Relaxed structures: FeAg2CuO4

One point defect at a time was put into FeAg2CuO4: Cu vacancy; Ag-on-Cu antisite; O interstitial. The perfect cell has 32 atoms. Its lattice was held, and the atoms relaxed.

FeAg2CuO4 (P2/m), spin-polarized, relaxed in r2SCAN (doubtful):
{"group": "P2/m", "cell": {"a": 5.401, "b": 2.876, "c": 6.452, "beta": 110.75}, "sites": [["Ag", "1a", 0, 0, 0], ["Ag", "1e", 0.5, 0.5, 0], ["Cu", "1f", 0, 0.5, 0.5], ["Fe", "1g", 0.5, 0, 0.5], ["O", "2m", 0.1291, 0, 0.3586], ["O", "2n", 0.4674, 0.5, 0.6755]]}

A neutral Cu vacancy in FeAg2CuO4 (P2/m), 32-atom cell, spin-polarized, relaxed in r2SCAN:
{"group": "C2/m", "cell": {"a": 10.801, "b": 11.504, "c": 6.79, "beta": 117.31}, "sites": [["Ag", "2a", 0, 0, 0], ["Ag", "2b", 0, 0.5, 0], ["Ag", "4g", 0, 0.2517, 0], ["Ag", "8j", 0.2489, 0.1254, 0.994], ["Cu", "2c", 0, 0, 0.5], ["Cu", "4h", 0, 0.2515, 0.5], ["Fe", "8j", 0.2434, 0.3752, 0.5077], ["O", "4i", 0.1451, 0.5, 0.3299], ["O", "4i", 0.151, 0, 0.3203], ["O", "8j", 0.1331, 0.1237, 0.636], ["O", "8j", 0.1423, 0.3646, 0.6541], ["O", "8j", 0.143, 0.2514, 0.3262]]}

A neutral Cu vacancy in FeAg2CuO4 (P2/m), 32-atom cell, spin-polarized, relaxed in PBEsol:
{"group": "C2/m", "cell": {"a": 10.651, "b": 11.344, "c": 6.946, "beta": 119.07}, "sites": [["Ag", "2a", 0, 0, 0], ["Ag", "2b", 0, 0.5, 0], ["Ag", "4g", 0, 0.2515, 0], ["Ag", "8j", 0.2489, 0.1254, 0.997], ["Cu", "2c", 0, 0, 0.5], ["Cu", "4h", 0, 0.2528, 0.5], ["Fe", "8j", 0.2443, 0.3755, 0.5064], ["O", "4i", 0.1384, 0.5, 0.3302], ["O", "4i", 0.1411, 0, 0.325], ["O", "8j", 0.1347, 0.2507, 0.3296], ["O", "8j", 0.1378, 0.1242, 0.6424], ["O", "8j", 0.1468, 0.3662, 0.656]]}

A neutral Ag-on-Cu antisite in FeAg2CuO4 (P2/m), 32-atom cell, spin-polarized, relaxed in r2SCAN (doubtful):
{"group": "C2/m", "cell": {"a": 10.801, "b": 11.504, "c": 6.79, "beta": 117.31}, "sites": [["Ag", "2a", 0, 0, 0], ["Ag", "2b", 0, 0.5, 0], ["Ag", "2d", 0, 0.5, 0.5], ["Ag", "4g", 0, 0.2514, 0], ["Ag", "8j", 0.2462, 0.1255, 0.9957], ["Cu", "2c", 0, 0, 0.5], ["Cu", "4h", 0, 0.2479, 0.5], ["Fe", "8j", 0.2471, 0.1257, 0.4993], ["O", "4i", 0.1443, 0, 0.3234], ["O", "4i", 0.1534, 0.5, 0.3224], ["O", "8j", 0.1341, 0.1245, 0.6414], ["O", "8j", 0.1429, 0.2519, 0.3261], ["O", "8j", 0.1453, 0.3665, 0.6509]]}

A neutral Ag-on-Cu antisite in FeAg2CuO4 (P2/m), 32-atom cell, spin-polarized, relaxed in PBEsol:
{"group": "C2/m", "cell": {"a": 10.651, "b": 11.344, "c": 6.946, "beta": 119.07}, "sites": [["Ag", "2a", 0, 0, 0], ["Ag", "2b", 0, 0.5, 0], ["Ag", "2d", 0, 0.5, 0.5], ["Ag", "4g", 0, 0.2514, 0], ["Ag", "8j", 0.2462, 0.1254, 0.9967], ["Cu", "2c", 0, 0, 0.5], ["Cu", "4h", 0, 0.2487, 0.5], ["Fe", "8j", 0.2462, 0.1269, 0.4998], ["O", "4i", 0.1363, 0, 0.3288], ["O", "4i", 0.1492, 0.5, 0.3264], ["O", "8j", 0.1346, 0.2522, 0.3273], ["O", "8j", 0.1373, 0.1254, 0.6462], ["O", "8j", 0.1491, 0.367, 0.6537]]}

A neutral O interstitial in FeAg2CuO4 (P2/m), 32-atom cell, spin-polarized, relaxed in r2SCAN (doubtful):
33
Lattice="3.3374 0 5.9135 -5.397 5.7519 0.2006 -5.397 -5.7519 0.2006" pbc="T T T"
Ag 0.025 0 0.057
Ag -2.604 -1.415 0.21
Ag -2.604 1.415 0.21
Ag -8.306 -1.616 0.334
Ag -8.306 1.616 0.334
Ag -4.995 0 0.358
O -3.013 -4.306 2.176
O -3.19 -1.483 2.2
O 0.07 0 2.17
O -3.19 1.483 2.2
O -3.013 4.306 2.176
O -5.475 -2.977 2.267
O -5.475 2.977 2.267
O -5.541 0 2.453
Cu -0.998 -1.411 3.046
Cu -0.998 1.411 3.046
Fe -3.758 -2.904 3.176
Fe -3.758 2.904 3.176
Cu -6.467 -1.472 3.258
Cu -6.467 1.472 3.258
Fe -9.077 0 3.438
Fe -3.729 0 3.612
O -2.034 -2.834 4.004
O -1.749 0 4.049
O -2.034 2.834 4.004
O -4.683 -1.74 4.21
O -4.683 1.74 4.21
O -4.268 -4.348 4.284
O -7.412 0 4.264
O -4.268 4.348 4.284
O -3.683 0 5.651
Ag -2.094 -2.868 6.097
Ag -2.094 2.868 6.097

A neutral O interstitial in FeAg2CuO4 (P2/m), 32-atom cell, spin-polarized, relaxed in PBEsol:
33
Lattice="3.4473 0 6.0301 -5.3251 5.6718 0.0637 -5.3251 -5.6718 0.0637" pbc="T T T"
Ag 0.006 0 0.04
Ag -8.193 -1.599 0.136
Ag -2.594 -1.395 0.139
Ag -2.594 1.395 0.139
Ag -8.193 1.599 0.136
Ag -4.964 0 0.238
O -2.85 -4.259 2.104
O -5.305 -2.925 2.141
O -3.017 -1.469 2.141
O 0.143 0 2.144
O -3.017 1.469 2.141
O -5.305 2.925 2.141
O -2.85 4.259 2.104
O -5.263 0 2.405
Cu -0.924 -1.404 3.006
Cu -0.924 1.404 3.006
Fe -3.631 -2.898 3.112
Cu -6.284 -1.447 3.145
Fe 1.753 0 3.082
Cu -6.284 1.447 3.145
Fe -3.631 2.898 3.112
Fe -3.582 0 3.479
O -1.946 -2.816 3.996
O -1.699 0 3.955
O -1.946 2.816 3.996
O -4.517 -1.711 4.129
O -7.256 0 4.104
O -4.517 1.711 4.129
O -4.22 -4.312 4.189
O -4.22 4.312 4.189
O -3.489 0 5.536
Ag -1.917 -2.83 6.089
Ag -1.917 2.83 6.089
